Relaxed crystal structures

AlGeTe3 (R-3), relaxed in r2SCAN:
{"group": "R-3", "cell": {"a": 6.965, "c": 22.124}, "sites": [["Al", "6c", 0, 0, 0.3335], ["Ge", "6c", 0, 0, 0.054], ["Te", "18f", 0.3628, 0.001, 0.0799]]}
